Relaxed structures from a DFT study of B on Si's site at the triple Shockley stacking fault (5,3) on (0001) in SiC (P63mc); 4H polytype

They can include metastable forms, forms that only their symmetry keeps from distorting, and reference structures, such as a clean host or a free molecule. Many lattices were held, and may come from another functional. Learned potentials proposed many of the starting structures, and made any amorphous part.

A periodic cell with the fault and a point defect at one site (1 B, 144 C and 143 Si atoms, charge -1), relaxed in r2SCAN:
288
Lattice="9.2277 -5.3276 0 0 10.6552 0 -1.538 -0.8879 30.1988" pbc="T T T"
Si 4.615 -2.663 0.001
Si 7.691 -2.663 0
Si 0.001 0.001 0.001
Si 3.077 0.001 0.001
Si 6.153 0.001 0.001
Si 1.539 2.664 0.001
Si 4.615 2.664 0.001
Si 7.691 2.664 0.001
Si 0.001 5.328 0.001
Si 3.077 5.328 0.001
Si 6.153 5.328 0.001
Si 1.539 7.992 0
C 4.615 -2.663 1.898
C 7.691 -2.663 1.898
C 0.001 0 1.898
C 3.077 0 1.898
C 6.153 0 1.898
C 1.539 2.664 1.898
C 4.615 2.664 1.898
C 7.691 2.664 1.898
C 0.001 5.328 1.898
C 3.077 5.328 1.898
C 6.153 5.328 1.898
C 1.539 7.992 1.897
Si 6.153 -3.551 2.522
Si 1.539 -0.888 2.522
Si 4.615 -0.888 2.522
Si 7.691 -0.888 2.522
Si 0.001 1.776 2.522
Si 3.077 1.776 2.522
Si 6.153 1.776 2.522
Si 1.539 4.44 2.522
Si 4.615 4.44 2.522
Si 7.691 4.44 2.522
Si 0.001 7.104 2.522
Si 3.077 7.104 2.522
C 6.153 -3.552 4.411
C 1.539 -0.888 4.411
C 4.615 -0.888 4.411
C 7.691 -0.888 4.411
C 0.001 1.776 4.411
C 3.077 1.776 4.411
C 6.153 1.776 4.411
C 1.539 4.439 4.411
C 4.615 4.439 4.411
C 7.691 4.439 4.411
C 0.001 7.103 4.411
C 3.077 7.103 4.411
Si 7.691 -4.44 5.044
Si 3.077 -1.776 5.044
Si 6.153 -1.776 5.044
Si 1.539 0.888 5.044
Si 4.615 0.887 5.044
Si 7.691 0.888 5.044
Si 0.001 3.551 5.044
Si 3.077 3.551 5.044
Si 6.153 3.551 5.044
Si 1.539 6.215 5.044
Si 4.615 6.215 5.044
Si 0.001 8.879 5.044
C 7.69 -4.44 6.937
C 3.076 -1.776 6.937
C 6.152 -1.776 6.937
C 1.538 0.887 6.937
C 4.614 0.887 6.937
C 7.69 0.887 6.937
C 0 3.551 6.937
C 3.076 3.551 6.937
C 6.152 3.551 6.937
C 1.538 6.215 6.937
C 4.614 6.215 6.937
C 0 8.879 6.937
Si 6.152 -3.552 7.566
Si 1.538 -0.888 7.566
Si 4.614 -0.888 7.566
Si 7.69 -0.889 7.566
Si 0 1.775 7.566
Si 3.076 1.775 7.566
Si 6.152 1.775 7.566
Si 1.538 4.439 7.566
Si 4.614 4.439 7.566
Si 7.69 4.439 7.566
Si 0 7.103 7.566
Si 3.076 7.103 7.566
C 6.151 -3.552 9.451
C 1.538 -0.889 9.451
C 4.614 -0.889 9.451
C 7.69 -0.889 9.451
C 0 1.775 9.451
C 3.076 1.775 9.45
C 6.152 1.775 9.451
C 1.538 4.439 9.451
C 4.614 4.439 9.451
C 7.69 4.439 9.451
C 0 7.102 9.451
C 3.076 7.103 9.451
Si 4.614 -2.664 10.084
Si 7.69 -2.665 10.084
Si 0 -0.001 10.083
Si 3.076 0 10.083
Si 6.152 -0.001 10.083
Si 1.538 2.663 10.083
Si 4.614 2.663 10.083
Si 7.69 2.663 10.084
Si 0 5.327 10.084
Si 3.076 5.327 10.083
Si 6.152 5.327 10.084
Si 1.538 7.991 10.084
C 4.614 -2.665 11.968
C 7.689 -2.664 11.968
C 0 -0.001 11.967
C 3.076 0 11.966
C 6.152 -0.001 11.966
C 1.538 2.663 11.966
C 4.614 2.664 11.966
C 7.69 2.663 11.968
C 0 5.327 11.968
C 3.076 5.327 11.967
C 6.152 5.327 11.968
C 1.538 7.99 11.968
Si 7.691 -4.44 12.602
Si 3.076 -1.776 12.601
Si 6.151 -1.776 12.602
Si 1.538 0.887 12.6
Si 4.614 0.888 12.6
Si 7.689 0.888 12.602
Si 0 3.551 12.601
Si 3.076 3.551 12.6
Si 6.152 3.551 12.601
Si 1.538 6.214 12.602
Si 4.614 6.214 12.602
Si 0.001 8.879 12.602
C 7.691 -4.439 14.484
C 3.076 -1.776 14.483
C 6.15 -1.776 14.484
C 1.539 0.888 14.48
C 4.614 0.888 14.48
C 7.688 0.889 14.484
C 0 3.551 14.483
C 3.076 3.551 14.48
C 6.152 3.551 14.483
C 1.538 6.213 14.484
C 4.614 6.213 14.484
C 0.002 8.88 14.484
Si 6.152 -3.552 15.117
Si 1.541 -0.885 15.121
Si 4.611 -0.885 15.121
Si 7.689 -0.888 15.116
Si 0.005 1.776 15.121
Si 3.076 1.775 15.116
Si 6.148 1.777 15.121
Si 1.539 4.434 15.121
Si 4.613 4.435 15.122
Si 7.69 4.439 15.116
Si 0 7.103 15.117
Si 3.076 7.103 15.116
C 6.152 -3.552 16.998
C 1.544 -0.882 17.002
C 4.609 -0.882 17.002
C 7.691 -0.889 16.995
C 0.009 1.777 17.001
C 3.077 1.775 16.981
C 6.144 1.777 17.002
C 1.541 4.432 17.001
C 4.612 4.432 17.002
C 7.69 4.439 16.995
C 0.001 7.103 16.998
C 3.076 7.104 16.995
Si 4.613 -2.658 17.632
Si 7.697 -2.666 17.632
Si 0.002 0.001 17.633
Si 6.151 0.001 17.633
Si 7.684 2.662 17.632
Si 0.006 5.323 17.632
Si 3.076 5.326 17.633
Si 6.147 5.322 17.632
Si 1.54 7.998 17.632
Si 3.077 0.028 17.669
Si 1.563 2.649 17.669
Si 4.59 2.649 17.669
C 7.706 -2.668 19.518
C 4.611 -2.648 19.518
C -0.002 -0.002 19.518
C 6.155 -0.001 19.518
C 7.674 2.659 19.518
C 0.012 5.316 19.518
C 3.077 5.33 19.519
C 6.14 5.316 19.518
C 1.542 8.007 19.518
C 3.076 0.113 19.556
C 1.636 2.607 19.556
C 4.516 2.606 19.556
Si 6.152 -3.552 20.135
Si 7.692 -0.889 20.136
Si 1.565 -0.848 20.134
Si 4.588 -0.849 20.134
Si 0.048 1.779 20.134
B 3.076 1.775 20.149
Si 6.104 1.779 20.134
Si 1.559 4.396 20.134
Si 4.593 4.396 20.134
Si 7.688 4.438 20.136
Si 0 7.103 20.135
Si 3.076 7.105 20.136
C 3.076 1.776 21.912
C 6.152 -3.552 22.023
C 1.539 -0.887 22.023
C 4.613 -0.887 22.024
C 7.69 -0.889 22.025
C 0.002 1.775 22.024
C 6.15 1.775 22.024
C 1.539 4.438 22.023
C 4.612 4.438 22.023
C 7.689 4.439 22.025
C 0 7.103 22.023
C 3.076 7.103 22.025
Si 7.694 -4.438 22.64
Si 3.076 -1.772 22.641
Si 6.148 -1.773 22.64
Si 1.566 0.904 22.609
Si 4.586 0.904 22.609
Si 7.685 0.89 22.64
Si 0.003 3.549 22.641
Si 3.076 3.519 22.609
Si 6.148 3.549 22.641
Si 1.538 6.21 22.64
Si 4.613 6.21 22.64
Si 0.004 8.882 22.64
C 7.691 -4.439 24.534
C 3.076 -1.776 24.535
C 6.151 -1.776 24.535
C 1.545 0.891 24.52
C 4.608 0.891 24.521
C 7.689 0.889 24.535
C 3.076 3.544 24.52
C 0 3.552 24.536
C 6.152 3.552 24.536
C 1.538 6.214 24.534
C 4.614 6.214 24.534
C 0.001 8.879 24.535
Si 4.613 -2.665 25.159
Si 7.69 -2.663 25.159
Si 0.007 0.004 25.151
Si 3.076 0.004 25.154
Si 6.146 0.004 25.151
Si 1.542 2.662 25.154
Si 4.611 2.662 25.154
Si 7.69 2.665 25.159
Si -0.001 5.327 25.159
Si 3.076 5.32 25.151
Si 6.153 5.327 25.159
Si 1.539 7.991 25.159
C 4.614 -2.664 27.059
C 7.69 -2.663 27.059
C 0.003 0.001 27.055
C 3.076 0.001 27.057
C 6.15 0.001 27.055
C 1.539 2.664 27.057
C 4.614 2.664 27.057
C 7.691 2.664 27.059
C 0 5.328 27.059
C 3.077 5.325 27.055
C 6.153 5.328 27.059
C 1.539 7.991 27.059
Si 7.692 -4.44 27.677
Si 3.077 -1.775 27.677
Si 6.152 -1.775 27.677
Si 1.539 0.889 27.677
Si 4.614 0.889 27.677
Si 7.689 0.888 27.677
Si 0.001 3.552 27.677
Si 3.077 3.551 27.677
Si 6.152 3.551 27.677
Si 1.539 6.215 27.677
Si 4.614 6.215 27.677
Si 0.001 8.881 27.677
C 7.692 -4.439 29.57
C 3.077 -1.775 29.571
C 6.153 -1.775 29.571
C 1.539 0.889 29.571
C 4.615 0.889 29.571
C 7.691 0.888 29.571
C 0.001 3.552 29.571
C 3.077 3.552 29.571
C 6.153 3.552 29.571
C 1.54 6.216 29.57
C 4.615 6.216 29.57
C 0.001 8.88 29.57

A periodic cell with the fault and a point defect at one site (1 B, 144 C and 143 Si atoms, charge -1), relaxed in r2SCAN:
288
Lattice="9.2277 -5.3276 0 0 10.6552 0 -1.538 -0.8879 30.1988" pbc="T T T"
Si 4.612 -2.657 0.019
Si 7.696 -2.666 0.019
Si 0.001 0 0.02
Si 6.15 0.001 0.02
Si 7.683 2.662 0.019
Si 0.005 5.323 0.019
Si 3.076 5.326 0.02
Si 6.147 5.323 0.019
Si 1.539 7.998 0.019
Si 3.076 0.028 0.057
Si 1.562 2.65 0.056
Si 4.589 2.649 0.057
C 7.706 -2.668 1.905
C 4.611 -2.648 1.905
C -0.003 -0.002 1.905
C 6.154 -0.001 1.905
C 3.076 0.113 1.943
C 1.636 2.607 1.943
C 4.515 2.607 1.943
C 7.674 2.659 1.905
C 0.012 5.316 1.905
C 3.076 5.33 1.905
C 6.14 5.316 1.905
C 1.542 8.007 1.905
Si 6.152 -3.552 2.523
Si 7.692 -0.889 2.523
Si 1.565 -0.848 2.522
Si 4.587 -0.848 2.521
Si 0.048 1.779 2.521
B 3.076 1.775 2.535
Si 6.103 1.779 2.521
Si 1.559 4.396 2.521
Si 4.593 4.396 2.521
Si 7.688 4.439 2.523
Si 0 7.104 2.522
Si 3.076 7.105 2.523
C 3.075 1.776 4.299
C 6.151 -3.552 4.411
C 1.538 -0.887 4.41
C 4.613 -0.886 4.41
C 7.69 -0.889 4.411
C 0.001 1.775 4.41
C 6.15 1.775 4.41
C 1.539 4.438 4.41
C 4.612 4.438 4.41
C 7.689 4.439 4.411
C 0 7.103 4.411
C 3.076 7.104 4.411
Si 7.694 -4.439 5.032
Si 3.076 -1.772 5.031
Si 6.148 -1.773 5.032
Si 1.565 0.904 5
Si 4.585 0.904 5
Si 7.684 0.889 5.031
Si 0.003 3.549 5.031
Si 3.076 3.519 5
Si 6.148 3.549 5.031
Si 1.539 6.21 5.031
Si 4.612 6.21 5.031
Si 0.003 8.882 5.031
C 7.69 -4.44 6.931
C 3.075 -1.777 6.93
C 6.15 -1.776 6.931
C 1.543 0.891 6.917
C 4.607 0.891 6.917
C 7.688 0.888 6.931
C 3.075 3.544 6.916
C -0.001 3.552 6.93
C 6.152 3.552 6.93
C 1.537 6.214 6.931
C 4.613 6.214 6.931
C 0 8.879 6.931
Si 6.151 -3.552 7.548
Si 1.539 -0.883 7.542
Si 4.611 -0.883 7.542
Si 7.689 -0.889 7.548
Si 0.005 1.774 7.542
Si 3.075 1.775 7.543
Si 6.145 1.774 7.542
Si 1.541 4.435 7.542
Si 4.609 4.435 7.542
Si 7.689 4.439 7.548
Si -0.001 7.103 7.548
Si 3.075 7.103 7.548
C 6.151 -3.552 9.442
C 1.537 -0.887 9.439
C 4.613 -0.887 9.439
C 7.689 -0.889 9.442
C 0 1.775 9.439
C 3.075 1.775 9.441
C 6.15 1.775 9.439
C 1.539 4.438 9.439
C 4.612 4.438 9.439
C 7.689 4.439 9.442
C -0.001 7.103 9.442
C 3.075 7.103 9.442
Si 4.613 -2.663 10.063
Si 7.69 -2.665 10.063
Si 0 0 10.063
Si 3.075 0 10.063
Si 6.151 0 10.063
Si 1.538 2.663 10.063
Si 4.612 2.663 10.063
Si 7.688 2.663 10.063
Si 0.001 5.326 10.063
Si 3.075 5.327 10.063
Si 6.15 5.327 10.063
Si 1.537 7.992 10.063
C 4.614 -2.664 11.958
C 7.69 -2.664 11.958
C 0 0 11.958
C 3.075 -0.001 11.958
C 6.151 0 11.958
C 1.537 2.663 11.958
C 4.614 2.663 11.958
C 7.689 2.663 11.958
C 0 5.327 11.958
C 3.076 5.327 11.958
C 6.151 5.327 11.958
C 1.538 7.991 11.958
Si 7.689 -4.44 12.582
Si 3.076 -1.776 12.582
Si 6.152 -1.776 12.582
Si 1.538 0.887 12.582
Si 4.613 0.888 12.582
Si 7.69 0.887 12.582
Si 0 3.551 12.582
Si 3.076 3.551 12.582
Si 6.151 3.551 12.582
Si 1.538 6.215 12.582
Si 4.613 6.215 12.582
Si 0 8.879 12.582
C 7.69 -4.439 14.474
C 3.076 -1.776 14.475
C 6.152 -1.776 14.474
C 1.538 0.888 14.474
C 4.614 0.888 14.475
C 7.69 0.888 14.474
C 0 3.552 14.474
C 3.076 3.552 14.475
C 6.152 3.552 14.475
C 1.538 6.215 14.474
C 4.614 6.216 14.474
C 0 8.879 14.474
Si 6.152 -3.552 15.1
Si 1.538 -0.888 15.1
Si 4.614 -0.888 15.1
Si 7.69 -0.888 15.1
Si 0 1.776 15.1
Si 3.076 1.776 15.1
Si 6.152 1.776 15.1
Si 1.538 4.44 15.1
Si 4.614 4.44 15.1
Si 7.69 4.44 15.1
Si 0 7.103 15.1
Si 3.076 7.103 15.1
C 6.153 -3.551 16.99
C 1.539 -0.888 16.989
C 4.615 -0.888 16.989
C 7.69 -0.887 16.99
C 0.001 1.776 16.989
C 3.077 1.776 16.99
C 6.153 1.776 16.99
C 1.539 4.44 16.989
C 4.615 4.44 16.99
C 7.691 4.44 16.99
C 0.001 7.104 16.99
C 3.077 7.104 16.99
Si 4.614 -2.664 17.622
Si 7.691 -2.663 17.622
Si 0.001 0 17.622
Si 3.077 0 17.622
Si 6.152 0 17.622
Si 1.539 2.664 17.622
Si 4.615 2.664 17.622
Si 7.691 2.664 17.622
Si 0.001 5.328 17.622
Si 3.077 5.328 17.622
Si 6.153 5.328 17.622
Si 1.539 7.991 17.622
C 4.614 -2.664 19.515
C 7.69 -2.663 19.515
C 0.001 0 19.515
C 3.077 0 19.515
C 6.152 0 19.515
C 1.539 2.664 19.515
C 4.615 2.664 19.515
C 7.691 2.664 19.515
C 0.001 5.328 19.515
C 3.077 5.328 19.515
C 6.153 5.328 19.515
C 1.539 7.991 19.515
Si 6.152 -3.551 20.144
Si 1.538 -0.888 20.143
Si 4.614 -0.888 20.143
Si 7.69 -0.888 20.144
Si 0.001 1.776 20.143
Si 3.077 1.776 20.143
Si 6.153 1.776 20.144
Si 1.538 4.44 20.143
Si 4.615 4.44 20.144
Si 7.69 4.44 20.143
Si 0.001 7.103 20.144
Si 3.076 7.103 20.144
C 6.152 -3.552 22.029
C 1.538 -0.888 22.028
C 4.614 -0.888 22.028
C 7.69 -0.888 22.029
C 0 1.776 22.028
C 3.076 1.776 22.028
C 6.152 1.776 22.029
C 1.538 4.44 22.028
C 4.614 4.44 22.029
C 7.69 4.44 22.028
C 0 7.103 22.029
C 3.076 7.103 22.029
Si 7.69 -4.44 22.66
Si 3.076 -1.776 22.66
Si 6.152 -1.776 22.661
Si 1.538 0.888 22.66
Si 4.614 0.888 22.66
Si 7.69 0.888 22.661
Si 0 3.552 22.66
Si 3.076 3.552 22.66
Si 6.152 3.552 22.661
Si 1.538 6.215 22.661
Si 4.614 6.215 22.661
Si 0 8.879 22.66
C 7.69 -4.44 24.543
C 3.076 -1.776 24.543
C 6.151 -1.776 24.545
C 1.538 0.888 24.542
C 4.614 0.888 24.543
C 7.69 0.888 24.545
C 0 3.551 24.542
C 3.076 3.552 24.542
C 6.152 3.552 24.544
C 1.538 6.215 24.545
C 4.614 6.215 24.545
C 0 8.879 24.543
Si 4.613 -2.664 25.183
Si 7.69 -2.664 25.183
Si 0 0 25.182
Si 3.076 0 25.181
Si 6.151 0 25.183
Si 1.538 2.664 25.182
Si 4.613 2.663 25.182
Si 7.691 2.664 25.183
Si 0 5.326 25.183
Si 3.076 5.326 25.183
Si 6.153 5.328 25.183
Si 1.538 7.992 25.182
C 4.612 -2.663 27.071
C 7.69 -2.664 27.07
C 0 0 27.067
C 3.075 0 27.067
C 6.15 0.001 27.071
C 1.538 2.663 27.067
C 4.613 2.664 27.069
C 7.692 2.665 27.071
C 0 5.325 27.071
C 3.076 5.325 27.071
C 6.153 5.329 27.071
C 1.538 7.992 27.07
Si 7.694 -4.439 27.707
Si 3.073 -1.773 27.707
Si 6.152 -1.776 27.702
Si 1.538 0.888 27.702
Si 4.609 0.889 27.707
Si 7.69 0.888 27.703
Si 0.001 3.547 27.707
Si 3.074 3.547 27.708
Si 6.152 3.552 27.702
Si 1.538 6.215 27.702
Si 4.614 6.215 27.703
Si 0.003 8.883 27.707
C 7.698 -4.438 29.587
C 3.071 -1.77 29.587
C 6.153 -1.777 29.58
C 1.538 0.887 29.567
C 4.605 0.889 29.587
C 7.69 0.888 29.583
C 0.003 3.544 29.587
C 3.073 3.543 29.587
C 6.151 3.551 29.58
C 1.538 6.216 29.58
C 4.614 6.215 29.583
C 0.006 8.885 29.587

A periodic cell with the fault and a point defect at one site (1 B, 144 C and 143 Si atoms, charge -1), relaxed in r2SCAN:
288
Lattice="9.2277 -5.3276 0 0 10.6552 0 -1.538 -0.8879 30.1988" pbc="T T T"
Si 4.612 -2.662 0.005
Si 7.715 -2.704 0.004
B 0.001 0 0.005
Si 3.03 0 0.005
Si 6.153 0 0.006
Si 1.515 2.624 0.004
Si 4.617 2.665 0.005
Si 7.713 2.705 0.004
Si 0.001 5.325 0.005
Si 3.076 5.328 0.007
Si 6.199 5.327 0.004
Si 1.515 8.033 0.004
C 0.001 0.001 1.785
C 4.613 -2.662 1.9
C 7.689 -2.665 1.899
C 3.076 0.003 1.899
C 6.152 0.001 1.9
C 1.54 2.662 1.899
C 4.616 2.665 1.9
C 7.693 2.664 1.899
C 0.001 5.327 1.9
C 3.077 5.328 1.9
C 6.154 5.331 1.898
C 1.536 7.992 1.899
Si 6.154 -3.552 2.514
Si 1.51 -0.871 2.478
Si 4.609 -0.884 2.513
Si 7.69 -0.893 2.513
Si 0.001 1.744 2.478
Si 3.075 1.776 2.514
Si 6.158 1.78 2.513
Si 1.539 4.434 2.513
Si 4.62 4.443 2.513
Si 7.719 4.457 2.478
Si 0.001 7.106 2.514
Si 3.071 7.107 2.513
C 6.151 -3.551 4.408
C 1.532 -0.884 4.391
C 4.613 -0.886 4.406
C 7.689 -0.889 4.406
C 0 1.769 4.39
C 3.077 1.777 4.407
C 6.154 1.777 4.406
C 1.539 4.439 4.406
C 4.615 4.441 4.406
C 7.696 4.443 4.391
C 0 7.103 4.407
C 3.074 7.104 4.406
Si 7.693 -4.441 5.024
Si 3.069 -1.772 5.023
Si 6.15 -1.776 5.031
Si 1.535 0.886 5.024
Si 4.614 0.89 5.031
Si 7.691 0.887 5.031
Si 0 3.544 5.022
Si 3.077 3.552 5.031
Si 6.159 3.556 5.023
Si 1.537 6.215 5.031
Si 4.613 6.217 5.031
Si 0 8.883 5.024
C 7.69 -4.44 6.927
C 3.073 -1.775 6.926
C 6.151 -1.776 6.93
C 1.537 0.888 6.927
C 4.614 0.889 6.931
C 7.69 0.887 6.93
C 0 3.549 6.926
C 3.077 3.552 6.931
C 6.154 3.553 6.926
C 1.537 6.215 6.93
C 4.613 6.216 6.931
C -0.001 8.879 6.927
Si 6.152 -3.552 7.549
Si 1.536 -0.887 7.547
Si 4.612 -0.888 7.548
Si 7.69 -0.889 7.548
Si 0 1.775 7.548
Si 3.075 1.776 7.549
Si 6.152 1.777 7.549
Si 1.537 4.439 7.548
Si 4.615 4.44 7.548
Si 7.69 4.44 7.548
Si 0 7.104 7.549
Si 3.075 7.105 7.549
C 6.151 -3.552 9.443
C 1.538 -0.888 9.442
C 4.613 -0.888 9.442
C 7.69 -0.888 9.442
C 0 1.776 9.442
C 3.076 1.776 9.443
C 6.151 1.776 9.442
C 1.537 4.44 9.442
C 4.614 4.44 9.442
C 7.689 4.44 9.443
C 0 7.104 9.443
C 3.075 7.104 9.442
Si 4.614 -2.663 10.067
Si 7.69 -2.664 10.067
Si 0 0 10.067
Si 3.075 0 10.067
Si 6.152 0 10.066
Si 1.538 2.664 10.067
Si 4.614 2.664 10.067
Si 7.69 2.664 10.067
Si 0 5.328 10.067
Si 3.076 5.328 10.066
Si 6.152 5.328 10.067
Si 1.537 7.992 10.067
C 4.614 -2.663 11.96
C 7.69 -2.663 11.959
C 0 0 11.959
C 3.076 0.001 11.96
C 6.152 0.001 11.959
C 1.538 2.664 11.959
C 4.614 2.664 11.96
C 7.69 2.664 11.96
C 0 5.328 11.959
C 3.076 5.328 11.959
C 6.152 5.328 11.96
C 1.538 7.992 11.96
Si 7.69 -4.439 12.586
Si 3.076 -1.775 12.586
Si 6.152 -1.775 12.586
Si 1.538 0.888 12.586
Si 4.614 0.889 12.586
Si 7.69 0.888 12.586
Si 0 3.552 12.586
Si 3.076 3.552 12.586
Si 6.152 3.552 12.586
Si 1.538 6.216 12.586
Si 4.614 6.216 12.586
Si 0 8.88 12.586
C 7.69 -4.439 14.476
C 3.077 -1.775 14.476
C 6.152 -1.775 14.476
C 1.539 0.889 14.476
C 4.615 0.889 14.476
C 7.691 0.889 14.476
C 0.001 3.552 14.476
C 3.077 3.553 14.476
C 6.152 3.553 14.476
C 1.539 6.216 14.476
C 4.615 6.217 14.476
C 0.001 8.88 14.476
Si 6.153 -3.551 15.104
Si 1.539 -0.887 15.104
Si 4.615 -0.887 15.104
Si 7.691 -0.887 15.104
Si 0.001 1.777 15.104
Si 3.077 1.777 15.104
Si 6.153 1.777 15.104
Si 1.539 4.441 15.104
Si 4.615 4.441 15.104
Si 7.691 4.441 15.104
Si 0.001 7.104 15.104
Si 3.077 7.105 15.104
C 6.153 -3.55 16.991
C 1.539 -0.887 16.991
C 4.615 -0.887 16.991
C 7.691 -0.887 16.991
C 0.001 1.777 16.991
C 3.077 1.777 16.991
C 6.153 1.777 16.991
C 1.54 4.441 16.991
C 4.615 4.441 16.992
C 7.691 4.441 16.991
C 0.002 7.104 16.991
C 3.077 7.105 16.992
Si 4.615 -2.662 17.626
Si 7.691 -2.663 17.626
Si 0.001 0.001 17.626
Si 3.077 0.001 17.626
Si 6.153 0.001 17.626
Si 1.539 2.665 17.626
Si 4.615 2.665 17.626
Si 7.691 2.665 17.626
Si 0.002 5.328 17.626
Si 3.077 5.329 17.627
Si 6.153 5.329 17.626
Si 1.539 7.992 17.626
C 4.615 -2.662 19.518
C 7.691 -2.663 19.517
C 0.001 0.001 19.517
C 3.078 0.001 19.518
C 6.153 0.001 19.518
C 1.54 2.665 19.518
C 4.616 2.665 19.517
C 7.691 2.665 19.517
C 0.002 5.328 19.517
C 3.077 5.329 19.518
C 6.153 5.329 19.517
C 1.54 7.993 19.517
Si 6.153 -3.551 20.147
Si 1.539 -0.887 20.147
Si 4.615 -0.887 20.149
Si 7.691 -0.887 20.148
Si 0.002 1.777 20.147
Si 3.078 1.777 20.148
Si 6.153 1.777 20.148
Si 1.54 4.441 20.149
Si 4.615 4.441 20.148
Si 7.691 4.441 20.147
Si 0.001 7.104 20.147
Si 3.077 7.105 20.148
C 6.152 -3.552 22.03
C 1.538 -0.887 22.03
C 4.614 -0.888 22.033
C 7.69 -0.888 22.031
C 0 1.776 22.03
C 3.076 1.776 22.031
C 6.152 1.776 22.03
C 1.538 4.44 22.033
C 4.614 4.44 22.03
C 7.69 4.44 22.029
C 0 7.104 22.03
C 3.076 7.104 22.031
Si 7.69 -4.44 22.665
Si 3.075 -1.776 22.666
Si 6.153 -1.777 22.666
Si 1.538 0.888 22.665
Si 4.615 0.889 22.666
Si 7.69 0.888 22.664
Si 0 3.551 22.666
Si 3.077 3.552 22.666
Si 6.153 3.552 22.665
Si 1.538 6.217 22.666
Si 4.614 6.216 22.665
Si 0 8.88 22.664
C 7.69 -4.441 24.544
C 3.074 -1.776 24.547
C 6.153 -1.778 24.547
C 1.538 0.888 24.545
C 4.615 0.89 24.547
C 7.69 0.888 24.545
C -0.001 3.55 24.547
C 3.078 3.552 24.547
C 6.153 3.553 24.544
C 1.537 6.218 24.547
C 4.614 6.216 24.545
C -0.002 8.88 24.544
Si 4.613 -2.664 25.184
Si 7.69 -2.671 25.192
Si -0.002 -0.001 25.188
Si 3.077 0.001 25.184
Si 6.153 -0.001 25.184
Si 1.539 2.664 25.184
Si 4.62 2.668 25.192
Si 7.69 2.666 25.188
Si -0.001 5.327 25.184
Si 3.075 5.329 25.184
Si 6.154 5.327 25.188
Si 1.532 7.995 25.192
C 4.611 -2.663 27.07
C 7.69 -2.678 27.081
C 0 0 27.069
C 3.078 0.003 27.07
C 6.153 -0.003 27.069
C 1.541 2.665 27.07
C 4.626 2.671 27.081
C 7.69 2.665 27.069
C -0.001 5.325 27.069
C 3.074 5.33 27.07
C 6.153 5.327 27.069
C 1.526 7.999 27.081
Si 7.69 -4.464 27.74
Si 3.07 -1.774 27.701
Si 6.154 -1.782 27.701
Si 1.536 0.887 27.699
Si 4.618 0.893 27.701
Si 7.69 0.891 27.699
Si -0.002 3.546 27.701
Si 3.082 3.553 27.701
Si 6.173 3.564 27.74
Si 1.534 6.22 27.701
Si 4.617 6.214 27.699
Si -0.021 8.892 27.74
C 7.691 -4.55 29.617
C 3.061 -1.77 29.581
C 6.156 -1.792 29.581
C 1.541 0.89 29.577
C 4.627 0.899 29.581
C 7.69 0.885 29.577
C -0.002 3.536 29.581
C 3.092 3.558 29.581
C 6.248 3.607 29.617
C 1.526 6.226 29.581
C 4.612 6.218 29.577
C -0.095 8.935 29.617
